Relaxed structures from a DFT study of H at the coincidence interface of Cu(111) with N-terminated WC-type TaN(0001)

They can include metastable forms and reference structures, such as a clean host or a free molecule. Learned potentials proposed many of the starting structures, and made any amorphous part.

A periodic cell (Cu84HN36Ta27), relaxed in r2SCAN with the first 30 atoms held:
148
Lattice="7.5849 4.3791 0 -7.5849 4.3791 0 0 0 23.9352" pbc="T T T"
Ta 0.839 1.458 19.832
Ta -1.682 2.921 19.832
Ta 3.375 2.921 19.832
Ta -4.218 4.385 19.832
Ta 0.839 4.386 19.832
Ta 5.896 4.386 19.832
Ta -1.69 5.837 19.832
Ta 3.367 5.837 19.832
Ta 0.846 7.3 19.832
N -3.373 2.922 20.979
N 1.684 2.921 20.979
N -0.844 7.301 20.979
N -0.844 1.462 21.097
N -5.901 4.381 21.088
N -0.844 4.381 21.088
N 4.212 4.381 21.088
N -3.372 5.841 21.097
N 1.684 5.841 21.097
Cu 0.449 0.778 22.65
Cu -0.899 2.923 22.65
Cu 4.158 2.923 22.65
Cu -4.611 5.063 22.65
Cu 0.446 5.063 22.65
Cu 5.502 5.063 22.65
Cu -2.079 5.157 22.65
Cu 2.977 5.157 22.65
Cu 1.63 7.302 22.65
Cu -3.373 2.922 22.855
Cu 1.684 2.921 22.855
Cu -0.844 7.301 22.855
Cu -2.105 2.172 0.839
Cu 0.396 2.199 0.837
Cu 2.954 2.172 0.838
Cu -5.902 4.383 0.773
Cu -3.359 4.4 0.837
Cu -0.846 4.383 0.773
Cu 1.698 4.399 0.838
Cu 4.211 4.383 0.772
Cu 6.754 4.399 0.838
Cu -2.131 6.578 0.84
Cu 0.425 6.551 0.838
Cu 2.925 6.578 0.84
Cu -0.846 1.468 2.899
Cu 1.679 1.46 2.878
Cu -4.64 3.661 2.882
Cu -2.105 3.657 2.879
Cu 0.416 3.661 2.879
Cu 2.954 3.657 2.88
Cu 5.472 3.662 2.882
Cu -3.374 5.846 2.903
Cu -0.849 5.839 2.882
Cu 1.682 5.846 2.903
Cu 4.208 5.839 2.883
Cu 0.425 8.035 2.879
Cu 0.42 0.739 4.942
Cu -3.372 2.929 4.95
Cu -0.844 2.932 4.942
Cu 1.686 2.929 4.943
Cu 4.213 2.93 4.949
Cu -4.638 5.121 4.946
Cu -2.109 5.119 4.95
Cu 0.42 5.118 4.947
Cu 2.947 5.119 4.949
Cu 5.479 5.121 4.946
Cu -0.843 7.308 4.948
Cu 1.685 7.31 4.949
Cu -2.1 2.207 7.013
Cu 0.417 2.196 7.002
Cu 2.956 2.206 7.014
Cu -5.902 4.392 6.995
Cu -3.38 4.4 7.011
Cu -0.845 4.391 6.995
Cu 1.687 4.394 7.013
Cu 4.22 4.396 6.99
Cu 6.743 4.394 7.011
Cu -2.11 6.576 7.016
Cu 0.429 6.576 7.012
Cu 2.946 6.576 7.017
Cu 0.404 3.688 9.046
Cu 1.728 1.447 9.052
Cu -0.881 1.452 9.106
Cu -4.657 3.655 9.064
Cu -2.115 3.694 9.056
Cu 2.977 3.697 9.054
Cu 5.464 3.654 9.063
Cu -0.828 5.838 9.066
Cu 4.228 5.843 9.062
Cu -3.368 5.859 9.129
Cu 1.69 5.851 9.13
Cu 0.429 8.048 9.056
H 0.41 2.196 10.1
Cu -3.374 2.928 10.987
Cu 1.724 2.956 10.997
Cu -0.84 7.318 10.989
Cu 0.451 0.764 11.217
Cu -0.93 2.947 11.209
Cu 4.169 2.93 11.192
Cu -4.588 5.072 11.2
Cu 0.452 5.096 11.201
Cu 5.493 5.07 11.202
Cu -2.076 5.177 11.19
Cu 2.971 5.17 11.191
Cu 1.64 7.314 11.188
N -0.845 1.46 12.762
N -5.901 4.385 12.751
N -0.842 4.386 12.75
N 4.215 4.383 12.754
N -3.37 5.844 12.758
N 1.688 5.845 12.759
N -3.371 2.923 12.866
N 1.687 2.926 12.872
N -0.842 7.303 12.867
Ta 0.84 1.46 14.018
Ta -1.68 2.923 14.017
Ta 3.377 2.922 14.017
Ta -4.215 4.386 14.014
Ta 0.84 4.386 14.017
Ta 5.896 4.385 14.017
Ta -1.687 5.838 14.015
Ta 3.368 5.837 14.015
Ta 0.848 7.302 14.014
N -0.844 1.462 15.505
N -3.371 2.923 15.509
N 1.685 2.923 15.51
N -5.9 4.382 15.503
N -0.844 4.382 15.503
N 4.213 4.382 15.505
N -3.372 5.841 15.505
N 1.685 5.842 15.505
N -0.843 7.301 15.51
Ta 0.842 1.462 16.924
Ta -1.687 2.922 16.924
Ta 3.37 2.922 16.924
Ta -4.214 4.381 16.923
Ta 0.842 4.382 16.924
Ta 5.899 4.381 16.924
Ta -1.686 5.841 16.923
Ta 3.371 5.842 16.924
Ta 0.842 7.301 16.924
N -0.844 1.462 18.344
N -3.372 2.922 18.338
N 1.685 2.922 18.338
N -5.9 4.381 18.343
N -0.844 4.382 18.343
N 4.213 4.382 18.343
N -3.372 5.841 18.344
N 1.685 5.841 18.344
N -0.844 7.301 18.337

A periodic cell (Cu84HN36Ta27), relaxed in r2SCAN with the first 30 atoms held:
148
Lattice="7.5849 4.3791 0 -7.5849 4.3791 0 0 0 23.9352" pbc="T T T"
Ta 0.839 1.458 19.832
Ta -1.682 2.921 19.832
Ta 3.375 2.921 19.832
Ta -4.218 4.385 19.832
Ta 0.839 4.386 19.832
Ta 5.896 4.386 19.832
Ta -1.69 5.837 19.832
Ta 3.367 5.837 19.832
Ta 0.846 7.3 19.832
N -3.373 2.922 20.979
N 1.684 2.921 20.979
N -0.844 7.301 20.979
N -0.844 1.462 21.097
N -5.901 4.381 21.088
N -0.844 4.381 21.088
N 4.212 4.381 21.088
N -3.372 5.841 21.097
N 1.684 5.841 21.097
Cu 0.449 0.778 22.65
Cu -0.899 2.923 22.65
Cu 4.158 2.923 22.65
Cu -4.611 5.063 22.65
Cu 0.446 5.063 22.65
Cu 5.502 5.063 22.65
Cu -2.079 5.157 22.65
Cu 2.977 5.157 22.65
Cu 1.63 7.302 22.65
Cu -3.373 2.922 22.855
Cu 1.684 2.921 22.855
Cu -0.844 7.301 22.855
Cu -2.103 2.17 0.838
Cu 0.398 2.197 0.838
Cu 2.955 2.17 0.838
Cu -5.901 4.38 0.771
Cu -3.357 4.397 0.837
Cu -0.845 4.38 0.774
Cu 1.699 4.396 0.838
Cu 4.212 4.38 0.774
Cu 6.755 4.397 0.837
Cu 0.426 6.548 0.837
Cu -2.13 6.576 0.838
Cu 2.926 6.575 0.838
Cu -0.845 1.463 2.9
Cu 1.682 1.455 2.878
Cu -4.638 3.657 2.878
Cu -2.102 3.652 2.88
Cu 0.418 3.656 2.881
Cu 2.955 3.651 2.88
Cu 5.475 3.657 2.881
Cu -3.371 5.842 2.9
Cu -0.846 5.835 2.881
Cu 1.684 5.841 2.9
Cu 4.21 5.834 2.881
Cu 0.427 8.031 2.877
Cu 0.42 0.734 4.942
Cu -3.371 2.922 4.946
Cu -0.842 2.924 4.947
Cu 1.688 2.92 4.946
Cu 4.217 2.924 4.946
Cu -4.633 5.113 4.941
Cu -2.106 5.112 4.947
Cu 0.423 5.111 4.947
Cu 2.949 5.11 4.947
Cu 5.478 5.114 4.947
Cu -0.839 7.302 4.946
Cu 1.688 7.301 4.941
Cu -2.101 2.197 7.012
Cu 0.417 2.188 7.012
Cu 2.965 2.194 7.01
Cu -5.896 4.384 6.979
Cu -3.37 4.392 7.01
Cu -0.84 4.384 6.995
Cu 1.685 4.383 7.012
Cu 4.217 4.384 6.993
Cu 6.74 4.393 7.01
Cu -2.102 6.57 7.013
Cu 0.435 6.57 7.011
Cu 2.948 6.563 7.011
Cu 1.709 1.48 9.039
Cu -4.625 3.63 9.039
Cu 0.403 8.041 9.04
Cu -0.85 1.472 9.123
Cu 0.402 3.647 9.062
Cu -2.096 3.679 9.061
Cu 2.964 3.675 9.061
Cu 5.46 3.652 9.062
Cu -0.819 5.825 9.062
Cu 1.691 5.83 9.123
Cu 4.233 5.824 9.062
Cu -3.353 5.852 9.123
H -5.89 4.384 10.09
Cu -3.359 2.919 10.99
Cu 1.69 2.933 10.989
Cu -0.848 7.299 10.99
Cu 0.431 0.799 11.216
Cu -0.893 2.927 11.19
Cu 4.165 2.927 11.19
Cu -4.577 5.076 11.216
Cu 0.451 5.065 11.19
Cu 5.506 5.066 11.191
Cu -2.073 5.159 11.189
Cu 2.983 5.157 11.19
Cu 1.63 7.275 11.216
N -0.843 4.384 12.748
N 4.214 4.384 12.75
N -0.848 1.463 12.758
N -5.9 4.384 12.773
N -3.371 5.847 12.758
N 1.688 5.841 12.758
N -3.371 2.922 12.866
N 1.686 2.925 12.866
N -0.845 7.303 12.866
Ta 0.841 1.46 14.021
Ta -1.68 2.924 14.014
Ta 3.375 2.923 14.014
Ta -4.215 4.384 14.021
Ta 0.839 4.386 14.014
Ta 5.897 4.385 14.015
Ta -1.688 5.836 14.014
Ta 3.369 5.838 14.015
Ta 0.846 7.302 14.021
N -0.843 1.463 15.505
N -3.371 2.922 15.51
N 1.685 2.922 15.51
N -5.9 4.382 15.507
N -0.843 4.382 15.503
N 4.213 4.382 15.503
N -3.372 5.841 15.505
N 1.684 5.842 15.505
N -0.843 7.301 15.51
Ta 0.842 1.463 16.925
Ta -1.687 2.922 16.923
Ta 3.37 2.922 16.923
Ta -4.214 4.381 16.925
Ta 0.842 4.382 16.923
Ta 5.899 4.382 16.924
Ta -1.686 5.842 16.923
Ta 3.37 5.841 16.923
Ta 0.842 7.301 16.925
N -0.844 1.462 18.344
N -3.372 2.921 18.338
N 1.685 2.922 18.338
N -5.9 4.382 18.344
N -0.844 4.382 18.342
N 4.213 4.382 18.343
N -3.372 5.842 18.344
N 1.685 5.841 18.344
N -0.844 7.301 18.338

A periodic cell (Cu84HN36Ta27), relaxed in r2SCAN with the first 30 atoms held:
148
Lattice="7.5849 4.3791 0 -7.5849 4.3791 0 0 0 23.9352" pbc="T T T"
Ta 0.839 1.458 19.832
Ta -1.682 2.921 19.832
Ta 3.375 2.921 19.832
Ta -4.218 4.385 19.832
Ta 0.839 4.386 19.832
Ta 5.896 4.386 19.832
Ta -1.69 5.837 19.832
Ta 3.367 5.837 19.832
Ta 0.846 7.3 19.832
N -3.373 2.922 20.979
N 1.684 2.921 20.979
N -0.844 7.301 20.979
N -0.844 1.462 21.097
N -5.901 4.381 21.088
N -0.844 4.381 21.088
N 4.212 4.381 21.088
N -3.372 5.841 21.097
N 1.684 5.841 21.097
Cu 0.449 0.778 22.65
Cu -0.899 2.923 22.65
Cu 4.158 2.923 22.65
Cu -4.611 5.063 22.65
Cu 0.446 5.063 22.65
Cu 5.502 5.063 22.65
Cu -2.079 5.157 22.65
Cu 2.977 5.157 22.65
Cu 1.63 7.302 22.65
Cu -3.373 2.922 22.855
Cu 1.684 2.921 22.855
Cu -0.844 7.301 22.855
Cu -2.106 2.17 0.837
Cu 0.394 2.195 0.838
Cu 2.952 2.168 0.837
Cu -5.904 4.38 0.771
Cu -3.359 4.397 0.836
Cu -0.847 4.379 0.772
Cu 1.696 4.395 0.838
Cu 4.208 4.379 0.772
Cu 6.752 4.397 0.837
Cu 0.423 6.548 0.835
Cu -2.133 6.576 0.837
Cu 2.923 6.575 0.836
Cu -0.852 1.462 2.9
Cu 1.676 1.454 2.878
Cu 2.95 3.648 2.879
Cu -4.644 3.656 2.875
Cu -2.105 3.652 2.878
Cu 0.413 3.653 2.88
Cu 5.468 3.656 2.879
Cu -3.375 5.841 2.9
Cu -0.85 5.833 2.877
Cu 1.679 5.84 2.897
Cu 4.203 5.833 2.877
Cu 0.422 8.03 2.874
Cu 0.412 0.731 4.939
Cu -3.376 2.922 4.938
Cu -0.849 2.921 4.949
Cu 1.68 2.916 4.948
Cu 4.209 2.922 4.948
Cu -4.639 5.111 4.939
Cu -2.108 5.113 4.945
Cu 0.417 5.108 4.941
Cu 2.94 5.107 4.94
Cu 5.466 5.114 4.944
Cu -0.849 7.301 4.939
Cu 1.68 7.301 4.939
Cu -2.112 2.197 7.013
Cu 0.408 2.181 7.015
Cu 2.953 2.186 7.013
Cu -5.907 4.386 6.977
Cu -3.368 4.393 6.996
Cu -0.843 4.382 6.994
Cu 1.676 4.377 7.007
Cu 4.201 4.382 6.993
Cu 6.719 4.394 6.998
Cu -2.112 6.57 7.015
Cu 0.418 6.568 6.999
Cu 2.943 6.561 6.997
Cu -4.593 3.682 9.021
Cu 0.35 8.092 9.029
Cu -0.856 1.474 9.129
Cu 1.695 1.457 9.058
Cu 0.39 3.636 9.064
Cu 5.441 3.646 9.063
Cu -2.1 3.673 9.062
Cu 2.955 3.663 9.062
Cu -3.373 5.849 9.129
Cu -0.845 5.818 9.062
Cu 1.679 5.767 9.107
Cu 4.23 5.819 9.061
H 1.656 7.32 9.664
Cu -3.371 2.92 10.989
Cu 1.682 2.918 10.988
Cu -0.863 7.301 10.991
Cu 0.436 0.796 11.198
Cu -0.906 2.918 11.198
Cu 4.158 2.916 11.198
Cu 0.437 5.042 11.199
Cu -4.609 5.077 11.197
Cu 2.978 5.136 11.2
Cu 5.499 5.066 11.192
Cu -2.09 5.157 11.194
Cu 1.614 7.286 11.288
N -0.844 1.465 12.76
N -5.899 4.385 12.753
N -0.843 4.383 12.752
N 4.215 4.383 12.753
N -3.371 5.842 12.761
N 1.685 5.841 12.763
N -3.373 2.922 12.866
N 1.685 2.925 12.867
N -0.842 7.301 12.868
Ta 0.839 1.459 14.016
Ta -1.682 2.924 14.015
Ta 3.376 2.922 14.015
Ta -4.215 4.386 14.017
Ta 0.839 4.384 14.018
Ta 5.898 4.386 14.015
Ta -1.688 5.838 14.016
Ta 3.369 5.837 14.018
Ta 0.846 7.303 14.026
N -0.843 1.462 15.505
N -3.371 2.922 15.51
N 1.685 2.922 15.51
N -5.9 4.382 15.505
N -0.843 4.382 15.505
N 4.214 4.382 15.504
N -3.372 5.842 15.505
N 1.685 5.841 15.506
N -0.843 7.301 15.511
Ta 0.842 1.463 16.924
Ta -1.686 2.922 16.924
Ta 3.37 2.922 16.924
Ta -4.214 4.382 16.924
Ta 0.842 4.381 16.924
Ta 5.899 4.382 16.924
Ta -1.686 5.842 16.924
Ta 3.371 5.841 16.924
Ta 0.842 7.301 16.926
N -0.844 1.462 18.344
N -3.372 2.922 18.338
N 1.685 2.922 18.338
N -5.9 4.382 18.343
N -0.844 4.382 18.343
N 4.213 4.381 18.343
N -3.372 5.841 18.344
N 1.685 5.841 18.345
N -0.844 7.301 18.338

A periodic cell (Cu84HN36Ta27), relaxed in r2SCAN with the first 30 atoms held:
148
Lattice="7.5849 4.3791 0 -7.5849 4.3791 0 0 0 23.9352" pbc="T T T"
Ta 0.839 1.458 19.832
Ta -1.682 2.921 19.832
Ta 3.375 2.921 19.832
Ta -4.218 4.385 19.832
Ta 0.839 4.386 19.832
Ta 5.896 4.386 19.832
Ta -1.69 5.837 19.832
Ta 3.367 5.837 19.832
Ta 0.846 7.3 19.832
N -3.373 2.922 20.979
N 1.684 2.921 20.979
N -0.844 7.301 20.979
N -0.844 1.462 21.097
N -5.901 4.381 21.088
N -0.844 4.381 21.088
N 4.212 4.381 21.088
N -3.372 5.841 21.097
N 1.684 5.841 21.097
Cu 0.449 0.778 22.65
Cu -0.899 2.923 22.65
Cu 4.158 2.923 22.65
Cu -4.611 5.063 22.65
Cu 0.446 5.063 22.65
Cu 5.502 5.063 22.65
Cu -2.079 5.157 22.65
Cu 2.977 5.157 22.65
Cu 1.63 7.302 22.65
Cu -3.373 2.922 22.855
Cu 1.684 2.921 22.855
Cu -0.844 7.301 22.855
Cu -2.103 2.17 0.839
Cu 0.396 2.195 0.836
Cu 2.952 2.168 0.835
Cu -5.904 4.378 0.774
Cu -3.359 4.396 0.839
Cu -0.847 4.38 0.771
Cu 1.698 4.396 0.834
Cu 4.211 4.38 0.771
Cu 6.754 4.396 0.839
Cu 0.423 6.548 0.835
Cu -2.134 6.575 0.838
Cu 2.925 6.575 0.836
Cu -0.845 1.462 2.901
Cu 1.678 1.452 2.877
Cu -4.642 3.653 2.881
Cu -2.103 3.652 2.88
Cu 0.414 3.655 2.872
Cu 2.952 3.651 2.872
Cu 5.469 3.657 2.881
Cu -3.379 5.841 2.901
Cu -0.853 5.834 2.876
Cu 1.681 5.841 2.894
Cu 4.208 5.834 2.877
Cu 0.423 8.027 2.88
Cu 0.418 0.725 4.945
Cu -3.369 2.921 4.945
Cu -0.842 2.923 4.946
Cu 1.682 2.912 4.932
Cu 4.207 2.923 4.946
Cu -4.641 5.105 4.945
Cu -2.116 5.113 4.945
Cu 0.41 5.115 4.932
Cu 2.952 5.114 4.933
Cu 5.478 5.114 4.945
Cu -0.852 7.301 4.945
Cu 1.683 7.296 4.948
Cu 1.679 4.385 6.93
Cu -2.103 2.192 7.018
Cu 0.409 2.173 7.011
Cu 2.955 2.18 7.01
Cu -5.904 4.379 6.998
Cu -3.379 4.388 7.012
Cu -0.86 4.381 6.989
Cu 4.223 4.382 6.99
Cu 6.735 4.385 7.013
Cu -2.116 6.565 7.018
Cu 0.416 6.581 7.01
Cu 2.95 6.575 7.012
H 1.652 4.406 8.576
Cu -0.855 1.448 9.131
Cu 1.697 1.435 9.069
Cu 0.32 3.6 9.104
Cu 3.016 3.64 9.096
Cu 5.466 3.642 9.066
Cu -4.654 3.656 9.065
Cu -2.125 3.671 9.065
Cu -3.372 5.836 9.132
Cu -0.844 5.826 9.067
Cu 4.235 5.827 9.069
Cu 0.418 8.058 9.066
Cu 1.682 5.923 9.18
Cu -3.383 2.917 10.992
Cu 1.684 2.902 11.001
Cu -0.842 7.294 10.991
Cu 0.435 0.779 11.196
Cu -0.91 2.906 11.205
Cu 4.162 2.902 11.206
Cu -4.606 5.063 11.196
Cu -2.078 5.146 11.194
Cu 0.447 5.064 11.221
Cu 5.497 5.052 11.194
Cu 2.978 5.159 11.22
Cu 1.626 7.314 11.214
N -0.845 1.465 12.76
N -5.9 4.383 12.75
N -0.843 4.383 12.756
N 4.213 4.383 12.755
N -3.371 5.843 12.759
N 1.685 5.841 12.763
N -3.372 2.922 12.868
N 1.684 2.928 12.874
N -0.842 7.303 12.868
Ta 0.841 1.458 14.016
Ta -1.681 2.923 14.017
Ta 3.376 2.924 14.017
Ta -4.215 4.387 14.016
Ta 0.84 4.386 14.021
Ta 5.897 4.386 14.017
Ta -1.688 5.838 14.016
Ta 3.37 5.839 14.019
Ta 0.849 7.302 14.018
N -0.843 1.463 15.505
N -3.371 2.922 15.511
N 1.686 2.922 15.512
N -5.9 4.383 15.503
N -0.844 4.382 15.506
N 4.214 4.382 15.505
N -3.371 5.842 15.505
N 1.685 5.842 15.507
N -0.843 7.302 15.51
Ta 0.843 1.463 16.924
Ta -1.686 2.922 16.925
Ta 3.37 2.922 16.925
Ta -4.214 4.382 16.924
Ta 0.842 4.382 16.926
Ta 5.899 4.382 16.924
Ta -1.686 5.842 16.924
Ta 3.371 5.842 16.925
Ta 0.842 7.302 16.925
N -0.843 1.462 18.344
N -3.372 2.922 18.338
N 1.685 2.922 18.338
N -5.9 4.382 18.343
N -0.844 4.382 18.343
N 4.213 4.382 18.343
N -3.372 5.841 18.344
N 1.685 5.842 18.345
N -0.844 7.301 18.338

A periodic cell (Cu84HN36Ta27), relaxed in r2SCAN with the first 30 atoms held:
148
Lattice="7.5849 4.3791 0 -7.5849 4.3791 0 0 0 23.9352" pbc="T T T"
Ta 0.839 1.458 19.832
Ta -1.682 2.921 19.832
Ta 3.375 2.921 19.832
Ta -4.218 4.385 19.832
Ta 0.839 4.386 19.832
Ta 5.896 4.386 19.832
Ta -1.69 5.837 19.832
Ta 3.367 5.837 19.832
Ta 0.846 7.3 19.832
N -3.373 2.922 20.979
N 1.684 2.921 20.979
N -0.844 7.301 20.979
N -0.844 1.462 21.097
N -5.901 4.381 21.088
N -0.844 4.381 21.088
N 4.212 4.381 21.088
N -3.372 5.841 21.097
N 1.684 5.841 21.097
Cu 0.449 0.778 22.65
Cu -0.899 2.923 22.65
Cu 4.158 2.923 22.65
Cu -4.611 5.063 22.65
Cu 0.446 5.063 22.65
Cu 5.502 5.063 22.65
Cu -2.079 5.157 22.65
Cu 2.977 5.157 22.65
Cu 1.63 7.302 22.65
Cu -3.373 2.922 22.855
Cu 1.684 2.921 22.855
Cu -0.844 7.301 22.855
Cu -2.105 2.171 0.838
Cu 0.397 2.197 0.835
Cu 2.956 2.169 0.834
Cu -5.901 4.38 0.768
Cu -3.356 4.398 0.834
Cu -0.845 4.381 0.773
Cu 1.699 4.394 0.838
Cu 4.212 4.38 0.774
Cu 6.756 4.399 0.834
Cu 0.427 6.547 0.834
Cu -2.128 6.577 0.839
Cu 2.926 6.574 0.834
Cu -0.847 1.465 2.896
Cu 1.682 1.457 2.869
Cu 2.957 3.649 2.878
Cu -4.637 3.657 2.869
Cu -2.102 3.655 2.879
Cu 0.418 3.654 2.88
Cu 5.478 3.66 2.879
Cu -3.368 5.844 2.896
Cu -0.842 5.836 2.88
Cu 1.685 5.839 2.896
Cu 4.207 5.836 2.879
Cu 0.427 8.031 2.868
Cu 0.414 0.739 4.927
Cu -3.372 2.925 4.946
Cu -0.846 2.927 4.944
Cu 1.689 2.918 4.946
Cu 4.225 2.927 4.943
Cu -4.624 5.119 4.927
Cu -2.1 5.118 4.944
Cu 0.424 5.107 4.945
Cu 2.95 5.105 4.944
Cu 5.474 5.119 4.944
Cu -0.836 7.304 4.945
Cu 1.689 7.294 4.926
Cu -5.895 4.385 6.896
Cu -2.099 2.196 7.019
Cu 0.413 2.201 7.007
Cu 2.972 2.206 7.005
Cu -3.355 4.392 7.006
Cu -0.838 4.385 6.995
Cu 1.687 4.386 7.019
Cu 4.218 4.385 6.995
Cu 6.728 4.394 7.005
Cu -2.103 6.57 7.02
Cu 0.428 6.56 7.006
Cu 2.956 6.553 7.006
H -5.893 4.383 8.52
Cu -0.844 1.473 9.136
Cu 1.713 1.53 9.089
Cu -4.582 3.605 9.089
Cu -2.085 3.676 9.068
Cu 0.402 3.658 9.069
Cu 2.967 3.683 9.069
Cu 5.454 3.651 9.069
Cu -3.353 5.849 9.136
Cu -0.826 5.82 9.068
Cu 1.69 5.834 9.136
Cu 4.239 5.82 9.07
Cu 0.361 8.02 9.089
Cu -3.35 2.919 11.003
Cu 1.689 2.941 11.003
Cu -0.851 7.294 11.002
Cu 0.452 0.785 11.211
Cu -0.884 2.924 11.2
Cu 4.159 2.922 11.2
Cu -4.597 5.067 11.211
Cu 0.452 5.075 11.2
Cu 5.517 5.064 11.2
Cu -2.079 5.155 11.2
Cu 2.984 5.167 11.2
Cu 1.635 7.299 11.211
N -5.899 4.385 12.749
N -0.845 1.465 12.763
N -0.843 4.385 12.756
N 4.214 4.385 12.753
N -3.37 5.845 12.762
N 1.685 5.842 12.762
N -3.37 2.923 12.873
N 1.685 2.926 12.873
N -0.845 7.302 12.873
Ta 0.841 1.458 14.018
Ta -1.681 2.924 14.019
Ta 3.376 2.923 14.017
Ta -4.216 4.386 14.018
Ta 0.84 4.386 14.019
Ta 5.897 4.387 14.018
Ta -1.688 5.837 14.019
Ta 3.367 5.838 14.018
Ta 0.848 7.303 14.017
N -0.843 1.463 15.507
N -3.371 2.923 15.512
N 1.685 2.922 15.512
N -5.9 4.382 15.505
N -0.843 4.382 15.507
N 4.213 4.382 15.505
N -3.372 5.842 15.506
N 1.685 5.842 15.507
N -0.843 7.301 15.512
Ta 0.842 1.463 16.925
Ta -1.687 2.922 16.925
Ta 3.37 2.922 16.925
Ta -4.214 4.382 16.925
Ta 0.842 4.382 16.925
Ta 5.899 4.382 16.925
Ta -1.686 5.842 16.925
Ta 3.371 5.842 16.925
Ta 0.842 7.301 16.925
N -0.844 1.462 18.345
N -3.372 2.922 18.338
N 1.685 2.922 18.338
N -5.9 4.382 18.343
N -0.844 4.382 18.344
N 4.213 4.382 18.344
N -3.372 5.842 18.345
N 1.685 5.842 18.345
N -0.844 7.301 18.338

A periodic cell (Cu84HN36Ta27), relaxed in r2SCAN with the first 30 atoms held:
148
Lattice="7.5849 4.3791 0 -7.5849 4.3791 0 0 0 23.9352" pbc="T T T"
Ta 0.839 1.458 19.832
Ta -1.682 2.921 19.832
Ta 3.375 2.921 19.832
Ta -4.218 4.385 19.832
Ta 0.839 4.386 19.832
Ta 5.896 4.386 19.832
Ta -1.69 5.837 19.832
Ta 3.367 5.837 19.832
Ta 0.846 7.3 19.832
N -3.373 2.922 20.979
N 1.684 2.921 20.979
N -0.844 7.301 20.979
N -0.844 1.462 21.097
N -5.901 4.381 21.088
N -0.844 4.381 21.088
N 4.212 4.381 21.088
N -3.372 5.841 21.097
N 1.684 5.841 21.097
Cu 0.449 0.778 22.65
Cu -0.899 2.923 22.65
Cu 4.158 2.923 22.65
Cu -4.611 5.063 22.65
Cu 0.446 5.063 22.65
Cu 5.502 5.063 22.65
Cu -2.079 5.157 22.65
Cu 2.977 5.157 22.65
Cu 1.63 7.302 22.65
Cu -3.373 2.922 22.855
Cu 1.684 2.921 22.855
Cu -0.844 7.301 22.855
Cu -2.102 2.17 0.837
Cu 0.398 2.196 0.838
Cu 2.955 2.169 0.837
Cu -5.901 4.38 0.773
Cu -3.357 4.397 0.838
Cu -0.844 4.38 0.773
Cu 1.7 4.397 0.837
Cu 4.213 4.38 0.773
Cu 6.757 4.397 0.837
Cu 0.426 6.548 0.838
Cu -2.13 6.576 0.838
Cu 2.927 6.575 0.838
Cu -0.842 1.463 2.9
Cu 1.683 1.456 2.878
Cu -4.637 3.655 2.88
Cu -2.101 3.653 2.879
Cu 0.42 3.657 2.879
Cu 2.957 3.652 2.877
Cu 5.477 3.658 2.88
Cu -3.371 5.842 2.9
Cu -0.847 5.836 2.88
Cu 1.685 5.842 2.899
Cu 4.213 5.835 2.88
Cu 0.429 8.03 2.879
Cu 0.425 0.732 4.942
Cu -3.367 2.923 4.95
Cu -0.839 2.926 4.942
Cu 1.69 2.922 4.947
Cu 4.219 2.926 4.942
Cu -4.634 5.112 4.942
Cu -2.109 5.115 4.947
Cu 0.422 5.113 4.941
Cu 2.954 5.112 4.942
Cu 5.484 5.116 4.947
Cu -0.839 7.302 4.949
Cu 1.69 7.299 4.946
Cu -2.089 2.199 7.014
Cu 0.421 2.187 7.009
Cu 2.965 2.193 7.008
Cu -5.894 4.372 6.984
Cu -3.376 4.391 7.014
Cu -0.848 4.391 6.984
Cu 1.688 4.392 7.008
Cu 4.23 4.391 6.984
Cu 6.751 4.391 7.013
Cu -2.11 6.573 7.014
Cu 0.432 6.566 7.013
Cu 2.953 6.561 7.015
Cu 1.71 1.336 9.055
Cu -0.841 1.46 9.13
Cu -4.64 3.628 9.062
Cu -2.117 3.679 9.062
Cu 0.309 3.704 9.055
Cu 3.059 3.734 9.054
Cu 5.486 3.651 9.061
Cu -3.356 5.843 9.13
Cu -0.833 5.846 9.061
Cu 4.25 5.847 9.062
Cu 1.691 5.852 9.13
Cu 0.425 8.035 9.061
H 1.694 2.924 9.435
Cu -3.366 2.924 10.993
Cu 1.691 2.924 11.022
Cu -0.838 7.304 10.993
Cu 0.442 0.77 11.207
Cu -0.902 2.919 11.204
Cu 4.181 2.919 11.208
Cu -4.592 5.06 11.205
Cu 0.451 5.083 11.208
Cu 5.508 5.067 11.194
Cu -2.072 5.158 11.193
Cu 2.984 5.172 11.204
Cu 1.638 7.306 11.194
N -0.843 1.465 12.759
N -5.899 4.384 12.752
N -0.843 4.384 12.752
N 4.214 4.385 12.752
N -3.373 5.843 12.759
N 1.685 5.842 12.759
N -3.372 2.923 12.868
N 1.685 2.924 12.868
N -0.843 7.302 12.868
Ta 0.839 1.456 14.019
Ta -1.68 2.923 14.015
Ta 3.379 2.924 14.019
Ta -4.216 4.386 14.016
Ta 0.839 4.388 14.02
Ta 5.898 4.385 14.016
Ta -1.688 5.839 14.016
Ta 3.369 5.838 14.016
Ta 0.847 7.302 14.015
N -0.843 1.463 15.505
N -3.371 2.922 15.51
N 1.685 2.922 15.507
N -5.9 4.382 15.504
N -0.843 4.382 15.504
N 4.213 4.382 15.504
N -3.371 5.842 15.505
N 1.685 5.842 15.505
N -0.843 7.301 15.511
Ta 0.842 1.463 16.924
Ta -1.686 2.922 16.924
Ta 3.37 2.922 16.924
Ta -4.214 4.381 16.924
Ta 0.842 4.381 16.924
Ta 5.899 4.381 16.924
Ta -1.686 5.842 16.924
Ta 3.371 5.842 16.924
Ta 0.842 7.301 16.924
N -0.844 1.462 18.344
N -3.372 2.922 18.338
N 1.685 2.922 18.338
N -5.9 4.382 18.343
N -0.844 4.382 18.343
N 4.213 4.382 18.343
N -3.372 5.841 18.344
N 1.684 5.841 18.344
N -0.844 7.301 18.338
